Relaxed structures: Fm-3m LaS(100) on P63/mmc WS2(0001)

6 cells of LaS(100) on 12 of WS2(0001), with [01-3] along [11-20]; the film is strained by +4.0% and −2.9% in the plane and +0.0% along its normal. The learned potential PET-MAD placed the film on the substrate, for up to three pairs of terminations. DFT then relaxed up to 6 Å on each side of the interface, with the rest of the substrate held and the rest of the film rigid, and the same atoms of each slab alone.

The interface (24 La, 120 S and 48 W atoms), relaxed in r2SCAN+rVV10:
192
Lattice="-9.5022 0 0 3.1674 -10.9722 0 0 0 48" pbc="T T F"
S -4.75 -10.059 7.223
S -1.583 -10.059 7.223
S 1.585 -10.059 7.223
S -6.334 -7.316 7.223
S -3.166 -7.316 7.223
S 0.001 -7.316 7.223
S -7.917 -4.573 7.223
S -4.75 -4.573 7.223
S -1.582 -4.573 7.223
S -6.334 -1.83 7.223
S -3.166 -1.83 7.223
S 0.001 -1.83 7.223
W -6.335 -9.145 8.785
W -3.168 -9.145 8.785
W 0 -9.145 8.785
W -4.752 -6.402 8.785
W -1.584 -6.402 8.785
W 1.583 -6.402 8.785
W -6.335 -3.659 8.785
W -3.168 -3.659 8.785
W 0 -3.659 8.785
W -7.919 -0.916 8.785
W -4.752 -0.916 8.785
W -1.584 -0.916 8.785
S -4.751 -10.058 10.347
S -1.584 -10.058 10.347
S 1.584 -10.058 10.347
S -6.335 -7.315 10.347
S -3.167 -7.315 10.347
S 0 -7.315 10.347
S -7.918 -4.572 10.347
S -4.751 -4.572 10.347
S -1.584 -4.572 10.347
S -6.335 -1.829 10.347
S -3.167 -1.829 10.347
S 0 -1.829 10.347
S -6.335 -9.143 13.4
S -3.167 -9.143 13.4
S 0 -9.143 13.4
S -4.751 -6.4 13.4
S -1.584 -6.4 13.4
S 1.584 -6.4 13.4
S -6.335 -3.657 13.4
S -3.167 -3.657 13.4
S 0 -3.657 13.4
S -7.918 -0.914 13.4
S -4.751 -0.914 13.4
S -1.584 -0.914 13.4
W -4.751 -10.058 14.962
W -1.584 -10.058 14.962
W 1.584 -10.058 14.962
W -6.335 -7.315 14.962
W -3.167 -7.315 14.962
W 0 -7.315 14.962
W -7.918 -4.572 14.962
W -4.751 -4.572 14.962
W -1.584 -4.572 14.962
W -6.335 -1.829 14.962
W -3.167 -1.829 14.962
W 0 -1.829 14.962
S -6.335 -9.143 16.523
S -3.167 -9.143 16.523
S 0 -9.143 16.523
S -4.751 -6.4 16.523
S -1.584 -6.4 16.523
S 1.584 -6.4 16.523
S -6.335 -3.657 16.523
S -3.167 -3.657 16.523
S 0 -3.657 16.523
S -7.918 -0.914 16.523
S -4.751 -0.914 16.523
S -1.584 -0.914 16.523
S -4.751 -10.058 19.61
S -1.584 -10.058 19.61
S 1.584 -10.058 19.61
S -6.335 -7.315 19.61
S -3.167 -7.315 19.61
S 0 -7.315 19.61
S -7.918 -4.572 19.61
S -4.751 -4.572 19.61
S -1.584 -4.572 19.61
S -6.335 -1.829 19.61
S -3.167 -1.829 19.61
S 0 -1.829 19.61
W -6.335 -9.143 21.171
W -3.167 -9.143 21.171
W 0 -9.143 21.171
W -4.751 -6.4 21.171
W -1.584 -6.4 21.171
W 1.584 -6.4 21.171
W -6.335 -3.657 21.171
W -3.167 -3.657 21.171
W 0 -3.657 21.171
W -7.918 -0.914 21.171
W -4.751 -0.914 21.171
W -1.584 -0.914 21.171
S -4.751 -10.058 22.733
S -1.584 -10.058 22.733
S 1.584 -10.058 22.733
S -6.335 -7.315 22.733
S -3.167 -7.315 22.733
S 0 -7.315 22.733
S -7.918 -4.572 22.733
S -4.751 -4.572 22.733
S -1.584 -4.572 22.733
S -6.335 -1.829 22.733
S -3.167 -1.829 22.733
S 0 -1.829 22.733
S -4.73 -6.401 25.746
S -6.312 -9.151 25.757
S -3.139 -9.161 25.762
S 0.019 -9.159 25.794
S -1.55 -6.394 25.775
S 1.577 -6.391 25.783
S -3.161 -3.651 25.774
S 0.026 -3.656 25.773
S -6.329 -3.642 25.799
S -7.897 -0.931 25.787
S -4.716 -0.918 25.809
S -1.578 -0.91 25.792
W -4.729 -10.057 27.331
W -6.317 -7.317 27.311
W -3.149 -7.327 27.313
W -4.734 -4.581 27.335
W -1.571 -4.55 27.331
W 0.002 -1.835 27.339
W -1.574 -10.053 27.361
W 1.621 -10.053 27.355
W 0.013 -7.332 27.355
W -7.909 -4.568 27.367
W -6.309 -1.817 27.372
W -3.134 -1.848 27.377
S 0.036 -9.164 28.942
S -6.279 -9.112 28.9
S -3.169 -9.126 28.933
S -4.726 -6.43 28.865
S -1.581 -6.38 28.908
S 1.609 -6.417 28.93
S -6.306 -3.658 28.935
S -3.165 -3.701 28.938
S -0.006 -3.648 28.922
S -7.93 -0.913 28.924
S -4.703 -0.911 28.956
S -1.556 -0.897 28.951
La 0.132 -1.451 31.723
La -0.44 -10.578 31.815
La -1.984 -5.096 31.771
La -4.14 -8.748 31.921
S 2.439 -9.71 32.022
S -1.226 -7.842 32.014
La 1.711 -6.924 31.976
S -4.888 -5.991 32.017
S 0.956 -4.185 32.025
La -5.691 -3.273 31.966
S -2.767 -2.335 32.032
S -6.496 -0.52 31.999
S 0.122 -1.445 34.745
S -0.411 -10.586 34.777
S -4.105 -8.756 34.84
S -1.985 -5.093 34.765
La 2.496 -9.673 34.917
La -1.198 -7.838 34.914
S 1.704 -6.935 34.872
La -4.899 -6.014 34.905
La 0.926 -4.189 34.918
S -5.673 -3.263 34.862
La -2.781 -2.354 34.933
La -6.477 -0.523 34.906
La -0.405 -10.585 37.811
S 2.494 -9.672 37.802
La -4.1 -8.756 37.811
S -1.201 -7.843 37.802
La 1.707 -6.928 37.811
S -4.896 -6.014 37.802
La -1.988 -5.099 37.811
S 0.911 -4.186 37.802
La -5.684 -3.27 37.811
S -2.785 -2.357 37.802
La 0.123 -1.441 37.811
S -6.48 -0.528 37.802
La 2.494 -9.673 40.602
La -1.201 -7.844 40.602
La -4.896 -6.015 40.602
La 0.91 -4.186 40.602
La -2.785 -2.358 40.602
La -6.48 -0.529 40.602
S -0.408 -10.588 40.857
S -4.103 -8.759 40.857
S 1.704 -6.93 40.857
S -1.992 -5.101 40.857
S -5.687 -3.273 40.857
S 0.12 -1.444 40.857

The strained slab of Fm-3m LaS(100) alone (24 La and 24 S atoms), relaxed in r2SCAN+rVV10:
48
Lattice="-9.5022 0 0 3.1674 -10.9722 0 0 0 22.4" pbc="T T F"
S 2.531 -9.673 6.686
S -1.164 -7.844 6.687
S -4.859 -6.016 6.686
S 0.947 -4.187 6.686
S -2.748 -2.358 6.687
S -6.443 -0.53 6.686
La -0.373 -10.588 6.93
La -4.068 -8.759 6.93
La 1.739 -6.93 6.93
La -1.957 -5.102 6.929
La -5.652 -3.273 6.93
La 0.156 -1.444 6.93
La 2.53 -9.674 9.706
La -1.165 -7.846 9.706
La -4.861 -6.016 9.706
La 0.948 -4.188 9.706
La -2.749 -2.359 9.706
La -6.444 -0.531 9.706
S -0.373 -10.588 9.752
S -4.069 -8.759 9.751
S 1.738 -6.931 9.752
S -1.956 -5.102 9.751
S -5.652 -3.273 9.752
S 0.154 -1.445 9.751
La -0.371 -10.59 12.66
S 2.528 -9.676 12.651
La -4.067 -8.761 12.66
S -1.168 -7.848 12.651
La 1.74 -6.932 12.66
S -4.863 -6.019 12.651
La -1.955 -5.104 12.66
S 0.944 -4.19 12.651
La -5.65 -3.275 12.66
S -2.751 -2.361 12.651
La 0.157 -1.446 12.66
S -6.447 -0.533 12.651
La 2.527 -9.677 15.451
La -1.168 -7.848 15.451
La -4.863 -6.02 15.451
La 0.944 -4.191 15.451
La -2.752 -2.362 15.451
La -6.447 -0.534 15.451
S -0.375 -10.592 15.706
S -4.07 -8.763 15.706
S 1.737 -6.935 15.706
S -1.958 -5.106 15.706
S -5.654 -3.277 15.706
S 0.153 -1.448 15.706
